Relaxed structures: Fm-3m BaF2(110) on Cmce LaOS(201)

4 cells of BaF2(110) on 2 of LaOS(201), with [001] along [010]; the film is strained by +1.8% and −3.7% in the plane and +1.1% along its normal. The learned potential PET-MAD placed the film on the substrate, for up to three pairs of terminations. DFT then relaxed up to 6 Å on each side of the interface, with the rest of the substrate held and the rest of the film rigid, and the same atoms of each slab alone.

The interface (36 Ba, 72 F, 36 La, 36 O and 36 S atoms), relaxed in r2SCAN+rVV10:
216
Lattice="5.9275 0 0 0 17.7275 0 0 0 53.76" pbc="T T F"
S 4.667 0.843 7.06
S 1.704 9.707 7.06
O 1.775 4.88 7.157
O 4.739 13.743 7.157
La 0.291 3.347 7.557
La 3.255 12.211 7.557
S 0.141 0.544 8.585
S 3.104 9.408 8.585
La 2.875 5.381 8.942
La 5.839 14.245 8.942
O 4.566 3.624 9.18
O 1.602 12.488 9.18
O 1.632 3.463 9.444
O 4.596 12.326 9.444
La 3.195 1.593 9.61
La 0.231 10.457 9.61
S 0.786 7.49 9.822
S 3.75 16.353 9.822
S 5.17 6.521 10.895
S 2.207 15.385 10.895
La 0.094 3.405 11.221
La 3.058 12.268 11.221
O 1.579 1.47 11.452
O 4.525 1.612 11.54
O 4.543 10.333 11.452
O 1.561 10.475 11.54
La 2.972 8.54 11.808
La 0.008 17.403 11.808
S 2.227 5.52 12.024
S 5.191 14.384 12.024
S 3.703 4.492 13.134
S 0.739 13.356 13.134
La 2.964 1.43 13.368
La 0 10.293 13.368
O 1.45 8.43 13.684
O 4.413 8.43 13.684
O 1.45 17.293 13.684
O 4.413 17.293 13.684
La 0 6.566 14
La 2.964 15.429 14
S 0.739 3.503 14.235
S 3.703 12.367 14.235
S 5.188 2.513 15.337
S 2.224 11.377 15.337
La 2.964 8.315 15.571
La 0 17.178 15.571
O 1.514 6.451 15.887
O 4.478 6.451 15.887
O 1.514 15.315 15.887
O 4.478 15.315 15.887
La 2.964 4.587 16.203
La 0 13.451 16.203
S 2.224 1.524 16.438
S 5.188 10.388 16.438
S 3.703 0.535 17.54
S 0.739 9.399 17.54
La 0 6.336 17.774
La 2.964 15.2 17.774
O 1.45 4.472 18.09
O 4.413 4.472 18.09
O 1.45 13.336 18.09
O 4.413 13.336 18.09
La 0 2.608 18.407
La 2.964 11.472 18.407
S 3.703 8.409 18.641
S 0.739 17.273 18.641
S 2.224 7.42 19.743
S 5.188 16.284 19.743
La 2.964 4.357 19.978
La 0 13.221 19.978
O 1.514 2.494 20.294
O 4.478 2.494 20.294
O 1.514 11.357 20.294
O 4.478 11.357 20.294
La 2.964 0.629 20.61
La 0 9.493 20.61
S 5.188 6.431 20.844
S 2.224 15.295 20.844
S 0.745 5.438 21.953
S 3.662 14.263 21.979
La 0.021 2.369 22.161
La 2.981 11.266 22.207
O 1.411 0.503 22.421
O 4.396 0.569 22.525
O 1.438 9.352 22.52
O 4.412 9.377 22.476
La 2.936 7.522 22.84
La 5.827 16.324 22.786
S 3.692 4.38 23.134
S 0.743 13.237 23.117
S 5.114 12.313 24.201
La 2.837 0.377 24.315
S 2.177 3.45 24.304
La 5.902 9.351 24.353
O 4.477 7.477 24.608
O 1.402 16.269 24.558
O 4.319 16.264 24.697
O 1.497 7.339 24.908
La 5.836 5.59 24.95
La 2.768 14.371 25.264
S 2.403 10.967 25.506
S 0.294 1.631 25.973
La 5.874 16.367 26.463
S 3.998 10.203 26.639
La 3.177 7.454 26.679
O 4.723 5.847 26.833
O 1.364 14.746 26.931
S 1.931 0.852 27.082
F 4.337 14.591 27.056
F 1.492 7.633 28.528
F 5.179 16.68 28.944
F 4.299 7.814 28.999
Ba 0.016 9.94 29.09
Ba 0.034 14 29.057
Ba 5.664 1.516 29.172
Ba 5.743 5.584 29.18
F 4.247 3.537 29.306
F 1.493 11.956 29.263
F 1.213 3.505 29.398
F 4.583 11.993 29.446
F 1.372 1.013 31.214
Ba 2.916 7.778 31.301
F 1.423 9.885 31.31
F 4.448 9.875 31.322
Ba 2.947 12.144 31.321
F 4.415 14.438 31.296
F 1.489 14.475 31.251
Ba 2.993 16.61 31.268
F 4.299 1.136 31.37
Ba 2.809 3.392 31.36
F 4.336 5.604 31.397
F 1.387 5.682 31.36
F 1.486 16.636 33.449
Ba 5.879 1.115 33.508
F 4.392 3.33 33.531
Ba 5.859 5.574 33.545
F 1.432 7.779 33.531
F 4.378 7.781 33.511
Ba 5.883 9.98 33.525
F 1.43 12.202 33.523
F 4.428 12.207 33.543
Ba 5.903 14.412 33.485
F 4.397 16.626 33.465
F 1.375 3.331 33.567
F 1.44 1.125 35.722
F 4.394 1.127 35.722
Ba 2.918 3.342 35.722
F 1.44 5.557 35.722
F 4.394 5.559 35.722
Ba 2.918 7.774 35.722
F 1.44 9.989 35.722
F 4.394 9.991 35.722
Ba 2.918 12.206 35.722
F 1.44 14.421 35.722
F 4.394 14.423 35.722
Ba 2.918 16.638 35.722
Ba 5.881 1.127 37.921
F 1.431 3.344 37.922
F 4.404 3.341 37.921
Ba 5.881 5.559 37.921
F 1.431 7.775 37.922
F 4.404 7.773 37.921
Ba 5.881 9.99 37.921
F 1.431 12.207 37.922
F 4.404 12.205 37.921
Ba 5.881 14.422 37.921
F 1.431 16.639 37.922
F 4.404 16.637 37.921
F 1.44 1.125 40.121
F 4.394 1.127 40.121
Ba 2.918 3.342 40.121
F 1.44 5.557 40.121
F 4.394 5.559 40.121
Ba 2.918 7.774 40.121
F 1.44 9.989 40.121
F 4.394 9.991 40.121
Ba 2.918 12.206 40.121
F 1.44 14.421 40.121
F 4.394 14.423 40.121
Ba 2.918 16.638 40.121
Ba 5.882 1.126 42.312
F 1.438 3.341 42.34
F 4.401 3.34 42.339
Ba 5.882 5.558 42.312
F 1.438 7.773 42.34
F 4.401 7.772 42.339
Ba 5.882 9.989 42.312
F 1.438 12.204 42.34
F 4.401 12.204 42.339
Ba 5.882 14.421 42.312
F 1.438 16.636 42.34
F 4.401 16.636 42.339
F 1.427 1.123 44.534
F 4.409 1.123 44.535
F 1.427 5.554 44.534
F 4.409 5.555 44.535
F 1.427 9.986 44.534
F 4.409 9.987 44.535
F 1.427 14.418 44.534
F 4.409 14.419 44.535
Ba 2.918 3.338 44.593
Ba 2.918 7.77 44.593
Ba 2.918 12.202 44.593
Ba 2.918 16.634 44.593
Ba 5.882 1.119 46.614
Ba 5.882 5.55 46.614
Ba 5.882 9.982 46.614
Ba 5.882 14.414 46.614
F 1.341 3.335 46.681
F 4.497 3.334 46.681
F 1.341 7.767 46.681
F 4.497 7.766 46.681
F 1.341 12.199 46.681
F 4.497 12.198 46.681
F 1.341 16.631 46.681
F 4.497 16.63 46.681

The strained slab of Fm-3m BaF2(110) alone (36 Ba and 72 F atoms), relaxed in r2SCAN+rVV10:
108
Lattice="5.9275 0 0 0 17.7275 0 0 0 30.72" pbc="T T F"
F 1.339 3.36 6.61
F 4.471 3.36 6.612
F 1.339 7.792 6.61
F 4.47 7.792 6.611
F 1.339 12.224 6.61
F 4.47 12.223 6.611
F 1.338 16.656 6.61
F 4.471 16.656 6.611
Ba 5.868 1.144 6.664
Ba 5.868 5.576 6.664
Ba 5.868 10.008 6.664
Ba 5.868 14.44 6.663
Ba 2.904 3.361 8.7
Ba 2.904 7.793 8.699
Ba 2.904 12.225 8.699
Ba 2.904 16.657 8.698
F 1.413 1.145 8.753
F 4.395 1.145 8.753
F 1.413 5.577 8.753
F 4.395 5.577 8.753
F 1.413 10.009 8.753
F 4.395 10.009 8.752
F 1.413 14.441 8.752
F 4.395 14.441 8.752
Ba 5.867 1.146 10.973
F 1.421 3.363 10.951
F 4.386 3.363 10.951
Ba 5.867 5.579 10.973
F 1.421 7.795 10.951
F 4.387 7.795 10.951
Ba 5.867 10.011 10.973
F 1.421 12.227 10.951
F 4.386 12.227 10.951
Ba 5.867 14.443 10.973
F 1.421 16.659 10.951
F 4.387 16.658 10.951
F 1.425 1.148 13.162
F 4.38 1.149 13.162
Ba 2.903 3.365 13.162
F 1.425 5.579 13.162
F 4.38 5.581 13.162
Ba 2.903 7.796 13.162
F 1.425 10.011 13.162
F 4.38 10.013 13.162
Ba 2.903 12.228 13.162
F 1.425 14.443 13.162
F 4.38 14.445 13.162
Ba 2.903 16.66 13.162
Ba 5.867 1.149 15.362
F 1.416 3.365 15.362
F 4.389 3.363 15.361
Ba 5.867 5.58 15.362
F 1.416 7.797 15.362
F 4.389 7.795 15.361
Ba 5.867 10.012 15.362
F 1.416 12.229 15.362
F 4.389 12.227 15.361
Ba 5.867 14.444 15.362
F 1.416 16.661 15.362
F 4.389 16.659 15.361
F 1.425 1.148 17.561
F 4.38 1.149 17.562
Ba 2.903 3.365 17.561
F 1.425 5.579 17.561
F 4.38 5.581 17.562
Ba 2.903 7.796 17.561
F 1.425 10.011 17.561
F 4.38 10.013 17.562
Ba 2.903 12.228 17.561
F 1.425 14.443 17.561
F 4.38 14.445 17.562
Ba 2.903 16.66 17.561
Ba 5.867 1.148 19.752
F 1.424 3.363 19.78
F 4.386 3.362 19.779
Ba 5.867 5.58 19.752
F 1.424 7.795 19.78
F 4.386 7.794 19.779
Ba 5.867 10.011 19.752
F 1.424 12.226 19.78
F 4.386 12.226 19.779
Ba 5.867 14.443 19.752
F 1.424 16.658 19.78
F 4.386 16.658 19.779
F 1.413 1.145 21.974
F 4.395 1.145 21.975
Ba 2.904 3.36 22.033
F 1.413 5.576 21.974
F 4.395 5.577 21.975
Ba 2.904 7.792 22.033
F 1.413 10.008 21.974
F 4.395 10.009 21.975
Ba 2.904 12.224 22.033
F 1.413 14.44 21.974
F 4.395 14.441 21.975
Ba 2.904 16.656 22.033
Ba 5.867 1.141 24.054
F 1.327 3.357 24.122
F 4.483 3.356 24.121
Ba 5.867 5.572 24.054
F 1.327 7.789 24.122
F 4.483 7.788 24.121
Ba 5.867 10.004 24.054
F 1.327 12.221 24.122
F 4.483 12.22 24.121
Ba 5.867 14.436 24.054
F 1.327 16.653 24.122
F 4.483 16.651 24.121
